Relaxed structures from a DFT study of Zr on W's site beside a vacancy of Se in free-standing monolayer 2H-WSe2

They can include metastable forms and reference structures, such as a clean host or a free molecule. Learned potentials proposed many of the starting structures, and made any amorphous part.

A slab (Se71W35Zr, charge +2, net moment 2 μB), relaxed in HSE06:
107
Lattice="19.7233 0 0 -9.8616 17.0809 0 0 0 19" pbc="T T F"
Se 0 1.997 7.703
Se -1.673 4.82 7.782
Se 1.672 4.824 7.781
Se 3.283 1.893 7.874
Se 6.574 1.905 7.933
Se 9.862 1.909 7.947
Se 13.148 1.904 7.933
Se 16.439 1.895 7.877
Se 4.944 4.75 7.917
Se 14.78 4.749 7.916
Se -3.305 7.609 7.911
Se 0.001 7.645 7.88
Se 3.304 7.609 7.91
Se 6.579 7.59 7.94
Se 13.143 7.588 7.94
Se -4.931 10.435 7.944
Se 4.932 10.436 7.944
Se -1.645 10.458 7.916
Se 1.644 10.46 7.916
Se -6.545 13.252 7.928
Se -3.281 13.285 7.943
Se 0.001 13.297 7.932
Se 3.281 13.285 7.944
Se 6.545 13.255 7.929
Se -8.168 16.089 7.939
Se -4.883 16.116 7.91
Se -1.632 16.138 7.94
Se 1.63 16.14 7.94
Se 4.884 16.116 7.909
Se 8.169 16.089 7.94
Se 8.222 4.743 7.952
Se 11.5 4.744 7.952
Se 9.862 7.589 7.96
Se 8.222 10.429 7.96
Se 11.5 10.43 7.959
Se 9.863 13.296 7.974
W -1.562 2.962 9.401
W 1.563 2.965 9.397
W -0.002 5.69 9.485
W 6.579 0.005 9.597
W 9.86 0.014 9.609
W 13.146 0.003 9.597
Zr 0.002 0.164 9.62
W 8.209 2.842 9.612
W 11.515 2.843 9.612
W 4.895 2.851 9.567
W 14.824 2.853 9.568
W -3.265 5.686 9.553
W 3.265 5.687 9.552
W 6.567 5.696 9.603
W 9.86 5.692 9.619
W 13.158 5.693 9.603
W 4.93 8.534 9.6
W 8.208 8.53 9.62
W 11.516 8.531 9.62
W 14.79 8.533 9.6
W -1.649 8.551 9.564
W 1.65 8.552 9.564
W -3.276 11.382 9.6
W -0.002 11.394 9.59
W 3.277 11.38 9.6
W 6.571 11.381 9.615
W 9.861 11.39 9.625
W 13.152 11.378 9.615
W -8.144 14.181 9.617
W -4.932 14.238 9.603
W -1.637 14.237 9.603
W 1.637 14.24 9.603
W 4.93 14.24 9.604
W 8.147 14.18 9.618
W -6.51 17.063 9.564
W 6.51 17.064 9.565
Se 3.111 1.925 11.149
Se 16.607 1.926 11.15
Se -1.573 4.71 11.18
Se 1.573 4.711 11.178
Se 4.892 4.738 11.238
Se 14.832 4.738 11.24
Se -3.266 7.571 11.235
Se 0.001 7.566 11.193
Se 3.265 7.57 11.236
Se 6.528 1.908 11.256
Se 9.862 1.906 11.278
Se 13.193 1.907 11.257
Se 8.206 4.74 11.275
Se 11.516 4.742 11.275
Se 6.557 7.581 11.278
Se 9.862 7.586 11.283
Se 13.165 7.579 11.279
Se -4.914 10.425 11.268
Se -1.634 10.425 11.254
Se 1.632 10.427 11.254
Se 4.916 10.426 11.268
Se 8.214 10.429 11.283
Se 11.508 10.43 11.283
Se -6.533 13.258 11.296
Se -3.28 13.283 11.263
Se 0.001 13.283 11.266
Se 3.278 13.282 11.263
Se 6.533 13.261 11.297
Se 9.863 13.304 11.267
Se -8.138 16.116 11.272
Se -4.907 16.143 11.268
Se -1.642 16.138 11.267
Se 1.64 16.14 11.267
Se 4.908 16.143 11.27
Se 8.14 16.116 11.271

A slab (Se71W35Zr, charge -1, net moment 1 μB), relaxed in r2SCAN+rVV10:
107
Lattice="19.7951 0 0 -9.8975 17.143 0 0 0 19" pbc="T T F"
Se 0 1.984 7.674
Se 3.296 1.923 7.91
Se 16.498 1.923 7.907
Se -1.673 4.789 7.86
Se 1.674 4.788 7.861
Se -3.308 7.628 7.95
Se 0 7.651 7.919
Se -8.199 16.145 7.93
Se 8.199 16.145 7.929
Se 6.6 1.911 7.978
Se 9.897 1.912 7.996
Se 13.194 1.911 7.976
Se 4.96 4.766 7.963
Se 8.251 4.762 7.996
Se 11.543 4.762 7.995
Se 14.835 4.766 7.961
Se 3.308 7.627 7.951
Se 6.603 7.618 7.989
Se 9.897 7.617 8.004
Se 13.191 7.619 7.987
Se -4.946 10.47 7.984
Se -1.651 10.489 7.961
Se 1.651 10.489 7.961
Se 4.945 10.469 7.984
Se 8.249 10.472 7.996
Se 11.545 10.473 7.996
Se -6.568 13.304 7.966
Se -3.291 13.336 7.978
Se 0 13.341 7.976
Se 3.29 13.335 7.977
Se 6.568 13.304 7.965
Se 9.898 13.346 8.007
Se -4.923 16.188 7.963
Se -1.641 16.195 7.979
Se 1.639 16.195 7.978
Se 4.922 16.188 7.961
W -1.55 2.876 9.464
W 1.548 2.876 9.466
W 0 5.705 9.533
W 3.311 0.023 9.593
W 6.607 0.002 9.639
W 13.188 0.002 9.637
W 16.484 0.023 9.59
Zr -0.001 0.194 9.588
W 4.92 2.861 9.615
W 14.875 2.861 9.612
W -3.284 5.712 9.596
W 3.284 5.711 9.598
W 6.592 5.713 9.649
W 13.203 5.713 9.647
W -4.939 8.562 9.641
W -1.649 8.572 9.608
W 1.648 8.572 9.608
W 4.939 8.562 9.643
W -3.291 11.428 9.64
W 0 11.428 9.631
W 3.29 11.428 9.64
W -8.179 14.26 9.64
W -4.944 14.283 9.639
W -1.645 14.291 9.644
W 1.645 14.291 9.643
W 4.943 14.284 9.638
W 8.18 14.26 9.639
W 9.897 0 9.652
W 8.238 2.858 9.657
W 11.557 2.858 9.656
W 9.897 5.711 9.665
W 8.243 8.571 9.663
W 11.552 8.571 9.662
W -6.59 11.422 9.653
W 6.589 11.422 9.653
W 9.897 11.429 9.659
Se 3.147 1.937 11.212
Se 16.646 1.937 11.21
Se -1.581 4.695 11.207
Se 1.58 4.695 11.208
Se 0 7.58 11.244
Se 6.557 1.909 11.302
Se 9.898 1.907 11.318
Se 13.238 1.909 11.3
Se 4.912 4.755 11.286
Se 8.235 4.759 11.323
Se 11.56 4.759 11.321
Se 14.883 4.754 11.284
Se -3.272 7.594 11.283
Se 3.271 7.594 11.284
Se 6.582 7.613 11.318
Se 9.898 7.618 11.326
Se 13.212 7.613 11.316
Se -4.932 10.464 11.308
Se -1.642 10.461 11.292
Se 1.641 10.461 11.293
Se 4.932 10.464 11.308
Se 8.243 10.479 11.324
Se 11.551 10.479 11.324
Se -6.567 13.32 11.324
Se -3.294 13.335 11.306
Se 0 13.328 11.305
Se 3.294 13.336 11.305
Se 6.566 13.321 11.323
Se 9.897 13.364 11.287
Se -8.203 16.199 11.29
Se -4.958 16.213 11.286
Se -1.652 16.194 11.313
Se 1.653 16.194 11.312
Se 4.957 16.213 11.284
Se 8.203 16.198 11.289

A slab (Se71W35Zr, charge -1, net moment 1 μB), relaxed in HSE06:
107
Lattice="19.7233 0 0 -9.8616 17.0809 0 0 0 19" pbc="T T F"
Se 0 1.977 7.688
Se 3.282 1.92 7.911
Se 16.441 1.92 7.91
Se -1.667 4.77 7.866
Se 1.667 4.769 7.867
Se -3.295 7.599 7.95
Se 0 7.622 7.921
Se 3.294 7.598 7.95
Se -8.167 16.085 7.928
Se 8.168 16.086 7.928
Se 6.575 1.906 7.972
Se 9.861 1.907 7.988
Se 13.148 1.906 7.972
Se 8.22 4.746 7.987
Se 11.502 4.746 7.987
Se 4.94 4.75 7.961
Se 14.783 4.75 7.96
Se 6.578 7.591 7.981
Se 9.861 7.59 7.993
Se 13.145 7.591 7.981
Se -4.926 10.431 7.977
Se 1.645 10.45 7.957
Se 4.926 10.431 7.977
Se 8.218 10.435 7.986
Se 11.504 10.435 7.986
Se -1.645 10.45 7.957
Se -6.542 13.256 7.958
Se -3.279 13.288 7.971
Se 0 13.292 7.969
Se 3.279 13.288 7.971
Se 6.542 13.256 7.958
Se 9.862 13.299 8.003
Se -4.907 16.132 7.959
Se -1.635 16.138 7.971
Se 1.635 16.138 7.971
Se 4.907 16.132 7.958
W -1.547 2.868 9.47
W 1.547 2.867 9.47
W 0 5.686 9.534
W 3.3 0.027 9.589
W 6.583 0.003 9.629
W 9.862 0.002 9.64
W 13.14 0.003 9.628
W 16.423 0.027 9.588
Zr 0.001 0.185 9.585
W 8.209 2.849 9.645
W 11.514 2.849 9.645
W 4.903 2.853 9.61
W 14.82 2.853 9.609
W -3.273 5.691 9.596
W 3.273 5.691 9.596
W 6.569 5.694 9.639
W 13.154 5.694 9.638
W -4.921 8.531 9.633
W -1.642 8.541 9.604
W 1.642 8.541 9.604
W 4.921 8.531 9.633
W 8.213 8.541 9.649
W 11.51 8.541 9.649
W -6.565 11.38 9.641
W -3.279 11.387 9.63
W 0 11.388 9.623
W 3.279 11.387 9.631
W 6.565 11.38 9.642
W 9.861 11.385 9.647
W -8.145 14.206 9.631
W -4.925 14.231 9.629
W -1.639 14.24 9.633
W 1.639 14.24 9.633
W 4.925 14.232 9.629
W 8.145 14.206 9.631
W 9.861 5.692 9.651
Se 3.143 1.931 11.207
Se 16.58 1.931 11.207
Se -1.576 4.682 11.207
Se 1.576 4.682 11.207
Se 0 7.556 11.238
Se 6.537 1.903 11.289
Se 9.862 1.901 11.302
Se 13.187 1.903 11.288
Se 4.898 4.74 11.278
Se 8.207 4.744 11.307
Se 11.516 4.744 11.307
Se 14.825 4.74 11.277
Se -3.261 7.569 11.275
Se 3.261 7.569 11.275
Se 6.561 7.587 11.303
Se 9.862 7.592 11.309
Se 13.162 7.587 11.303
Se -4.914 10.427 11.295
Se -1.636 10.426 11.281
Se 1.636 10.426 11.282
Se 4.914 10.427 11.295
Se 8.214 10.441 11.307
Se 11.509 10.441 11.307
Se -6.54 13.27 11.312
Se -3.28 13.288 11.292
Se 0 13.282 11.291
Se 3.281 13.288 11.292
Se 6.54 13.271 11.312
Se 9.862 13.314 11.271
Se -8.169 16.134 11.283
Se -1.645 16.136 11.298
Se 1.646 16.136 11.298
Se 8.169 16.134 11.283
Se -4.938 16.154 11.273
Se 4.938 16.154 11.273

A slab (Se71W35Zr, charge -2), relaxed in r2SCAN+rVV10:
107
Lattice="19.7951 0 0 -9.8975 17.143 0 0 0 19" pbc="T T F"
Se -0.001 1.983 7.677
Se 3.286 1.919 7.908
Se 16.508 1.918 7.907
Se -1.67 4.79 7.86
Se 1.671 4.79 7.861
Se 0 7.654 7.918
Se -8.196 16.141 7.882
Se 8.196 16.14 7.882
Se 6.596 1.91 7.972
Se 9.897 1.91 7.992
Se 13.198 1.91 7.971
Se 4.955 4.765 7.96
Se 8.249 4.761 7.994
Se 11.545 4.761 7.994
Se 14.839 4.765 7.959
Se -3.307 7.629 7.951
Se 3.307 7.628 7.952
Se 6.601 7.619 7.988
Se 9.897 7.616 7.999
Se 13.194 7.619 7.987
Se -4.946 10.473 7.978
Se -1.652 10.49 7.961
Se 1.651 10.49 7.961
Se 4.946 10.472 7.978
Se 8.247 10.47 7.992
Se 11.548 10.47 7.992
Se -6.587 13.314 7.97
Se -3.294 13.334 7.973
Se 0 13.34 7.972
Se 3.294 13.334 7.973
Se 6.586 13.314 7.969
Se 9.898 13.326 7.976
Se -4.926 16.185 7.952
Se -1.643 16.193 7.976
Se 1.642 16.193 7.975
Se 4.926 16.185 7.951
Zr 0 0.119 9.544
W -1.534 2.881 9.463
W 1.533 2.881 9.462
W 0 5.712 9.533
W 3.304 0.01 9.579
W 6.6 0 9.631
W 9.897 -0.001 9.647
W 13.195 0 9.63
W 16.49 0.009 9.578
W 4.916 2.859 9.608
W 14.879 2.859 9.607
W -3.281 5.712 9.597
W 3.281 5.711 9.597
W 6.588 5.712 9.646
W 13.207 5.712 9.645
W -4.937 8.567 9.64
W -1.648 8.573 9.608
W 1.647 8.573 9.608
W 4.937 8.567 9.64
W -6.586 11.423 9.647
W -3.294 11.428 9.637
W 0 11.431 9.63
W 3.294 11.428 9.637
W 6.585 11.423 9.647
W 9.897 11.43 9.65
W -8.234 14.271 9.622
W -4.944 14.287 9.631
W -1.648 14.287 9.639
W 1.647 14.287 9.639
W 4.944 14.287 9.63
W 8.233 14.27 9.622
W 8.236 2.854 9.652
W 11.558 2.854 9.652
W 9.897 5.711 9.661
W 8.244 8.568 9.659
W 11.55 8.568 9.658
Se 3.138 1.927 11.196
Se 16.656 1.927 11.196
Se -1.577 4.695 11.209
Se 1.577 4.694 11.209
Se 0 7.584 11.245
Se 6.552 1.906 11.295
Se 9.898 1.904 11.312
Se 13.243 1.906 11.294
Se 4.908 4.75 11.282
Se 14.886 4.75 11.281
Se 8.234 4.757 11.316
Se 11.561 4.757 11.316
Se -3.272 7.595 11.282
Se 3.271 7.595 11.282
Se 6.582 7.614 11.312
Se 9.897 7.618 11.323
Se 13.213 7.613 11.312
Se -4.936 10.47 11.307
Se -1.643 10.464 11.29
Se 1.643 10.464 11.29
Se 4.935 10.47 11.307
Se 8.243 10.482 11.315
Se 11.551 10.481 11.315
Se -6.594 13.338 11.299
Se -3.301 13.337 11.301
Se 0 13.33 11.301
Se 3.301 13.337 11.3
Se 6.593 13.338 11.299
Se 9.897 13.354 11.291
Se -8.217 16.208 11.29
Se -4.968 16.212 11.277
Se -1.657 16.193 11.304
Se 1.657 16.193 11.304
Se 4.967 16.212 11.276
Se 8.216 16.207 11.29

A slab (Se71W35Zr, charge -2), relaxed in HSE06:
107
Lattice="19.7233 0 0 -9.8616 17.0809 0 0 0 19" pbc="T T F"
Se 0.001 1.974 7.689
Se 3.275 1.915 7.911
Se 16.448 1.914 7.908
Se -1.664 4.771 7.864
Se 1.664 4.77 7.865
Se 0 7.626 7.918
Se -8.163 16.082 7.878
Se 4.91 16.128 7.949
Se 8.165 16.081 7.878
Se 6.572 1.905 7.97
Se 9.861 1.905 7.987
Se 13.15 1.904 7.968
Se 4.938 4.749 7.959
Se 8.219 4.746 7.989
Se 11.504 4.746 7.988
Se 14.786 4.75 7.958
Se -3.294 7.6 7.95
Se 3.294 7.6 7.951
Se 6.577 7.592 7.983
Se 9.862 7.589 7.993
Se 13.147 7.592 7.983
Se -4.928 10.435 7.974
Se 4.928 10.434 7.974
Se 8.217 10.433 7.986
Se 11.506 10.433 7.986
Se -1.646 10.452 7.958
Se 1.646 10.452 7.958
Se -6.563 13.266 7.966
Se -3.283 13.286 7.969
Se 0 13.292 7.968
Se 3.283 13.286 7.969
Se 6.563 13.267 7.966
Se 9.862 13.278 7.973
Se -4.91 16.129 7.95
Se -1.637 16.136 7.972
Se 1.637 16.136 7.971
Zr 0 0.108 9.539
W -1.533 2.872 9.463
W 1.534 2.871 9.465
W 0 5.693 9.531
W 3.293 0.014 9.576
W 6.576 0.002 9.625
W 9.862 0.001 9.638
W 13.147 0.002 9.623
W 16.43 0.013 9.574
W 8.208 2.847 9.644
W 11.515 2.846 9.643
W 4.9 2.852 9.605
W 14.823 2.852 9.602
W -3.27 5.69 9.594
W 3.271 5.69 9.595
W 6.565 5.693 9.639
W 13.158 5.692 9.638
W -4.92 8.536 9.633
W -1.641 8.542 9.603
W 1.641 8.543 9.604
W 4.92 8.536 9.633
W 8.215 8.538 9.649
W 11.509 8.538 9.649
W -6.562 11.381 9.638
W -3.282 11.388 9.63
W 0 11.39 9.623
W 3.283 11.388 9.63
W 6.563 11.381 9.639
W 9.862 11.387 9.641
W -8.204 14.217 9.616
W -4.927 14.237 9.624
W -1.642 14.237 9.631
W 1.642 14.237 9.631
W 4.927 14.236 9.623
W 8.205 14.217 9.615
W 9.862 5.692 9.652
Se 3.133 1.922 11.193
Se 16.59 1.921 11.19
Se -1.571 4.68 11.205
Se 1.572 4.68 11.206
Se 0 7.558 11.238
Se 6.531 1.901 11.285
Se 9.862 1.899 11.3
Se 13.192 1.9 11.283
Se 4.894 4.735 11.276
Se 8.205 4.742 11.305
Se 11.518 4.742 11.304
Se 14.83 4.734 11.274
Se -3.261 7.569 11.273
Se 3.261 7.57 11.273
Se 6.559 7.588 11.301
Se 9.862 7.591 11.311
Se 13.164 7.587 11.301
Se -4.918 10.433 11.296
Se -1.638 10.428 11.28
Se 1.638 10.428 11.28
Se 4.918 10.433 11.296
Se 8.214 10.444 11.303
Se 11.509 10.443 11.303
Se -6.57 13.289 11.288
Se -3.289 13.29 11.289
Se 0 13.283 11.29
Se 3.289 13.29 11.289
Se 6.57 13.29 11.288
Se 9.862 13.305 11.28
Se -8.184 16.146 11.283
Se -1.65 16.135 11.293
Se 1.651 16.135 11.292
Se 8.185 16.145 11.282
Se -4.949 16.154 11.268
Se 4.95 16.154 11.266

A slab (Se71W35Zr, charge +1, net moment 3 μB), relaxed in rev-vdW-DF2:
107
Lattice="19.8263 0 0 -9.9132 17.1701 0 0 0 19" pbc="T T F"
Se 0 2.01 7.685
Se -1.68 4.835 7.796
Se 1.68 4.835 7.795
Se 3.301 1.913 7.858
Se 6.613 1.916 7.925
Se 9.913 1.917 7.94
Se 13.214 1.916 7.926
Se 16.525 1.913 7.86
Se 4.968 4.772 7.915
Se 8.264 4.772 7.946
Se 11.563 4.772 7.947
Se 14.858 4.772 7.916
Se -3.318 7.646 7.909
Se 3.318 7.647 7.908
Se 6.615 7.633 7.936
Se 13.212 7.632 7.937
Se 0 7.674 7.879
Se -4.956 10.488 7.936
Se -1.655 10.51 7.915
Se 1.655 10.51 7.914
Se 4.956 10.488 7.936
Se -6.587 13.326 7.927
Se 6.587 13.326 7.928
Se -3.297 13.354 7.934
Se 0 13.361 7.925
Se 3.297 13.354 7.934
Se -8.214 16.175 7.913
Se -4.917 16.203 7.906
Se -1.642 16.222 7.931
Se 1.642 16.222 7.932
Se 4.917 16.204 7.907
Se 8.214 16.176 7.914
Se 9.913 7.629 7.953
Se 8.263 10.487 7.951
Se 11.563 10.487 7.952
Se 9.913 13.357 7.955
W -1.575 2.94 9.422
W 1.575 2.941 9.422
W 0 5.714 9.508
W 3.347 0.001 9.567
W 6.613 0.006 9.606
W 9.913 0.009 9.619
W 13.213 0.006 9.607
W 16.479 0 9.568
Zr 0 0.166 9.591
W 4.921 2.857 9.579
W 8.254 2.86 9.623
W 11.572 2.86 9.624
W 14.905 2.858 9.581
W -3.285 5.72 9.572
W 3.285 5.72 9.571
W 6.6 5.727 9.616
W 9.913 5.722 9.632
W 13.227 5.727 9.617
W -4.954 8.578 9.615
W -1.655 8.592 9.582
W 1.655 8.592 9.582
W 4.954 8.578 9.614
W 8.256 8.579 9.632
W 11.571 8.579 9.633
W -6.6 11.438 9.626
W -3.298 11.444 9.613
W 0 11.45 9.604
W 3.298 11.444 9.613
W 6.6 11.438 9.626
W 9.913 11.448 9.634
W -8.214 14.274 9.62
W -4.953 14.311 9.612
W -1.645 14.313 9.613
W 1.645 14.313 9.614
W 4.953 14.311 9.612
W 8.215 14.275 9.621
Se 3.134 1.937 11.191
Se 16.691 1.938 11.192
Se -1.587 4.724 11.209
Se 1.587 4.724 11.209
Se 0 7.6 11.233
Se 6.567 1.916 11.286
Se 9.913 1.912 11.308
Se 13.259 1.916 11.287
Se 4.921 4.757 11.27
Se 8.248 4.768 11.305
Se 11.578 4.768 11.306
Se 14.905 4.758 11.271
Se -3.282 7.61 11.273
Se 3.282 7.61 11.272
Se 6.595 7.624 11.309
Se 9.913 7.627 11.315
Se 13.231 7.624 11.309
Se -4.942 10.481 11.302
Se -1.645 10.482 11.286
Se 1.645 10.481 11.286
Se 4.942 10.481 11.301
Se 8.256 10.49 11.313
Se 11.57 10.49 11.313
Se -6.58 13.34 11.313
Se 6.581 13.34 11.313
Se -3.298 13.356 11.293
Se 0 13.352 11.296
Se 3.297 13.356 11.294
Se 9.913 13.372 11.297
Se -8.2 16.219 11.284
Se -4.947 16.232 11.285
Se -1.654 16.223 11.296
Se 1.653 16.223 11.297
Se 4.947 16.232 11.286
Se 8.201 16.219 11.285

A slab (Se71W35Zr, net moment 2 μB), relaxed in rev-vdW-DF2:
107
Lattice="19.8263 0 0 -9.9132 17.1701 0 0 0 19" pbc="T T F"
Se 0 1.989 7.67
Se -1.675 4.809 7.832
Se 1.672 4.813 7.829
Se 3.289 1.921 7.896
Se 6.607 1.915 7.95
Se 16.535 1.924 7.896
Se 4.964 4.769 7.94
Se 14.861 4.77 7.94
Se -3.314 7.643 7.926
Se 3.313 7.643 7.927
Se -0.001 7.667 7.899
Se -1.655 10.509 7.935
Se 1.655 10.51 7.935
Se -6.589 13.331 7.945
Se 6.589 13.332 7.945
Se 0 13.363 7.948
Se -8.22 16.18 7.915
Se -4.931 16.211 7.933
Se 4.934 16.213 7.936
Se 8.221 16.18 7.913
Se 9.913 1.915 7.968
Se 13.218 1.915 7.95
Se 8.261 4.769 7.968
Se 11.563 4.769 7.968
Se 6.613 7.63 7.957
Se 9.913 7.627 7.973
Se 13.212 7.63 7.957
Se -4.956 10.488 7.956
Se 4.955 10.488 7.956
Se 8.262 10.488 7.967
Se 11.563 10.488 7.967
Se -3.299 13.358 7.953
Se 3.298 13.359 7.952
Se 9.913 13.362 7.974
Se -1.646 16.223 7.954
Se 1.646 16.223 7.954
W -1.551 2.911 9.465
W 1.549 2.918 9.461
W -0.001 5.715 9.531
W 3.325 0.003 9.592
W 6.609 0.006 9.63
W 9.913 0.002 9.642
W 13.215 0.006 9.631
W 16.508 0.01 9.593
Zr -0.003 0.189 9.601
W 4.924 2.858 9.608
W 8.25 2.86 9.646
W 11.575 2.861 9.647
W 14.9 2.859 9.609
W -3.286 5.723 9.592
W 3.283 5.721 9.592
W 6.599 5.725 9.638
W 13.225 5.725 9.638
W -4.95 8.575 9.632
W -1.654 8.591 9.601
W 1.652 8.592 9.601
W 4.95 8.575 9.632
W 8.255 8.582 9.649
W 11.57 8.582 9.649
W -6.602 11.44 9.642
W -3.299 11.447 9.631
W 0 11.449 9.622
W 3.299 11.448 9.631
W 6.601 11.441 9.642
W 9.913 11.448 9.649
W -8.213 14.282 9.636
W -4.954 14.311 9.632
W -1.648 14.313 9.634
W 1.647 14.314 9.634
W 4.954 14.31 9.632
W 8.213 14.283 9.636
W 9.913 5.719 9.652
Se 3.134 1.939 11.218
Se 16.686 1.941 11.221
Se -1.586 4.719 11.231
Se 1.584 4.721 11.232
Se 6.566 1.913 11.312
Se 9.913 1.91 11.325
Se 13.258 1.913 11.312
Se 4.918 4.76 11.292
Se 8.247 4.768 11.326
Se 11.578 4.768 11.327
Se 14.906 4.761 11.293
Se -3.28 7.612 11.293
Se -0.001 7.6 11.254
Se 3.279 7.611 11.292
Se 6.594 7.626 11.325
Se 9.913 7.628 11.33
Se 13.231 7.626 11.325
Se -4.943 10.481 11.316
Se -1.646 10.482 11.302
Se 1.646 10.483 11.302
Se 4.942 10.482 11.315
Se 8.256 10.492 11.328
Se 11.569 10.493 11.328
Se -6.585 13.342 11.329
Se 6.584 13.343 11.329
Se -3.3 13.357 11.313
Se 0 13.351 11.313
Se 3.3 13.358 11.313
Se 9.913 13.374 11.307
Se -8.216 16.221 11.309
Se -4.96 16.233 11.304
Se -1.657 16.221 11.318
Se 1.657 16.221 11.319
Se 4.962 16.235 11.302
Se 8.218 16.221 11.311

A slab (Se71W35Zr, charge -1, net moment 1 μB), relaxed in rev-vdW-DF2:
107
Lattice="19.8263 0 0 -9.9132 17.1701 0 0 0 19" pbc="T T F"
Se 0 1.979 7.664
Se -1.673 4.794 7.848
Se 1.675 4.793 7.85
Se 3.297 1.927 7.897
Se 16.529 1.926 7.894
Se 4.965 4.773 7.945
Se 14.861 4.774 7.942
Se -3.312 7.64 7.932
Se 3.312 7.639 7.933
Se 0 7.662 7.904
Se -1.654 10.506 7.941
Se 1.653 10.506 7.941
Se -6.584 13.331 7.946
Se 6.584 13.33 7.945
Se -8.219 16.177 7.915
Se -4.934 16.216 7.945
Se 4.935 16.215 7.943
Se 8.22 16.177 7.914
Se 6.608 1.914 7.957
Se 9.913 1.915 7.974
Se 13.218 1.914 7.955
Se 8.263 4.769 7.973
Se 11.562 4.77 7.972
Se 6.612 7.631 7.966
Se 9.913 7.63 7.979
Se 13.214 7.631 7.965
Se -4.954 10.489 7.963
Se 4.954 10.488 7.963
Se 8.263 10.491 7.973
Se 11.564 10.492 7.973
Se -3.298 13.358 7.957
Se 0 13.362 7.954
Se 3.298 13.358 7.956
Se 9.914 13.371 7.986
Se -1.644 16.221 7.957
Se 1.644 16.221 7.956
W -1.547 2.878 9.47
W 1.546 2.878 9.472
W 0 5.716 9.537
W 3.313 0.022 9.594
W 6.617 0.002 9.635
W 9.913 0 9.646
W 13.209 0.002 9.633
W 16.513 0.021 9.591
Zr 0 0.188 9.597
W 4.928 2.865 9.614
W 11.576 2.862 9.65
W 14.899 2.865 9.611
W -3.288 5.722 9.597
W 3.288 5.722 9.599
W 6.602 5.723 9.643
W 13.224 5.723 9.641
W -4.947 8.577 9.637
W -1.651 8.586 9.607
W 1.651 8.586 9.607
W 4.947 8.577 9.638
W -6.601 11.443 9.647
W -3.296 11.447 9.636
W 0 11.448 9.627
W 3.296 11.447 9.635
W 6.601 11.443 9.647
W -8.197 14.287 9.639
W -4.953 14.307 9.635
W -1.648 14.314 9.638
W 1.649 14.314 9.637
W 4.953 14.307 9.634
W 8.198 14.287 9.638
W 8.251 2.862 9.651
W 9.913 5.721 9.656
W 8.255 8.585 9.654
W 11.571 8.585 9.654
W 9.913 11.45 9.653
Se 3.153 1.94 11.229
Se 16.673 1.94 11.227
Se -1.585 4.703 11.227
Se 1.584 4.703 11.228
Se 6.569 1.912 11.314
Se 9.914 1.91 11.327
Se 13.258 1.912 11.312
Se 4.921 4.763 11.3
Se 8.249 4.768 11.331
Se 11.578 4.768 11.33
Se 14.905 4.763 11.297
Se -3.278 7.609 11.297
Se 0 7.595 11.261
Se 3.278 7.609 11.299
Se 6.594 7.626 11.327
Se 9.913 7.631 11.333
Se 13.233 7.626 11.326
Se -4.941 10.483 11.319
Se -1.644 10.48 11.306
Se 1.645 10.48 11.306
Se 4.941 10.483 11.319
Se 8.257 10.496 11.332
Se 11.569 10.496 11.332
Se -6.58 13.343 11.336
Se 6.58 13.344 11.335
Se -3.299 13.358 11.317
Se 0 13.351 11.315
Se 3.3 13.358 11.316
Se 9.913 13.385 11.301
Se -8.219 16.225 11.31
Se -4.965 16.238 11.3
Se -1.654 16.22 11.324
Se 1.655 16.22 11.323
Se 4.965 16.239 11.297
Se 8.219 16.224 11.309

A slab (Se71W35Zr, charge -2), relaxed in rev-vdW-DF2:
107
Lattice="19.8263 0 0 -9.9132 17.1701 0 0 0 19" pbc="T T F"
Se 0 1.982 7.667
Se -1.671 4.796 7.85
Se 1.672 4.796 7.85
Se 3.289 1.922 7.897
Se 16.538 1.921 7.896
Se 4.961 4.772 7.944
Se 14.866 4.773 7.943
Se -3.311 7.641 7.935
Se 3.311 7.641 7.935
Se 0 7.665 7.905
Se -1.654 10.506 7.944
Se 1.654 10.506 7.944
Se -8.215 16.171 7.87
Se -4.937 16.212 7.935
Se 4.938 16.212 7.934
Se 8.216 16.17 7.87
Se 6.605 1.913 7.953
Se 9.913 1.913 7.972
Se 13.222 1.913 7.953
Se 8.261 4.769 7.974
Se 11.565 4.769 7.973
Se 6.61 7.632 7.968
Se 9.913 7.629 7.978
Se 13.216 7.632 7.968
Se -4.954 10.491 7.96
Se 4.954 10.49 7.96
Se 8.26 10.49 7.972
Se 11.566 10.49 7.971
Se -6.598 13.339 7.951
Se 6.598 13.338 7.951
Se -3.3 13.356 7.954
Se 0 13.361 7.953
Se 3.3 13.356 7.954
Se 9.914 13.351 7.96
Se -1.646 16.219 7.956
Se 1.646 16.219 7.956
W -1.534 2.885 9.469
W 1.533 2.885 9.469
W 0.001 5.721 9.538
W 3.308 0.008 9.581
W 6.61 0 9.629
W 9.913 -0.001 9.643
W 13.217 0 9.628
W 16.519 0.008 9.581
Zr 0 0.12 9.551
W 4.924 2.863 9.608
W 8.249 2.859 9.648
W 11.577 2.859 9.647
W 14.903 2.863 9.608
W -3.285 5.722 9.599
W 3.285 5.721 9.599
W 6.598 5.721 9.642
W 13.229 5.722 9.641
W -4.944 8.582 9.638
W -1.65 8.587 9.609
W 1.65 8.587 9.609
W 4.945 8.582 9.638
W -6.596 11.443 9.644
W -3.299 11.448 9.635
W 0 11.449 9.628
W 3.299 11.448 9.635
W 6.596 11.443 9.644
W 9.913 11.449 9.646
W -8.245 14.297 9.623
W -4.952 14.311 9.629
W -1.65 14.31 9.636
W 1.65 14.31 9.636
W 4.953 14.311 9.629
W 8.245 14.296 9.623
W 9.913 5.721 9.656
W 8.257 8.584 9.653
W 11.57 8.584 9.653
Se 3.144 1.93 11.215
Se 16.683 1.93 11.214
Se -1.581 4.704 11.23
Se 1.581 4.703 11.231
Se 6.563 1.909 11.309
Se 9.914 1.907 11.323
Se 13.264 1.909 11.308
Se 4.918 4.758 11.297
Se 8.248 4.766 11.328
Se 11.579 4.766 11.327
Se 14.909 4.758 11.296
Se -3.278 7.61 11.298
Se 0 7.598 11.264
Se 3.278 7.609 11.298
Se 6.593 7.627 11.324
Se 9.913 7.631 11.333
Se 13.233 7.627 11.324
Se -4.944 10.488 11.32
Se -1.646 10.482 11.305
Se 1.646 10.483 11.305
Se 4.944 10.488 11.32
Se 8.257 10.499 11.327
Se 11.57 10.499 11.327
Se -6.604 13.36 11.315
Se -3.305 13.359 11.314
Se 0 13.353 11.314
Se 3.306 13.359 11.314
Se 6.604 13.36 11.315
Se 9.913 13.376 11.306
Se -8.232 16.235 11.308
Se -4.976 16.238 11.293
Se -1.659 16.219 11.317
Se 1.66 16.219 11.316
Se 4.976 16.238 11.292
Se 8.233 16.234 11.308
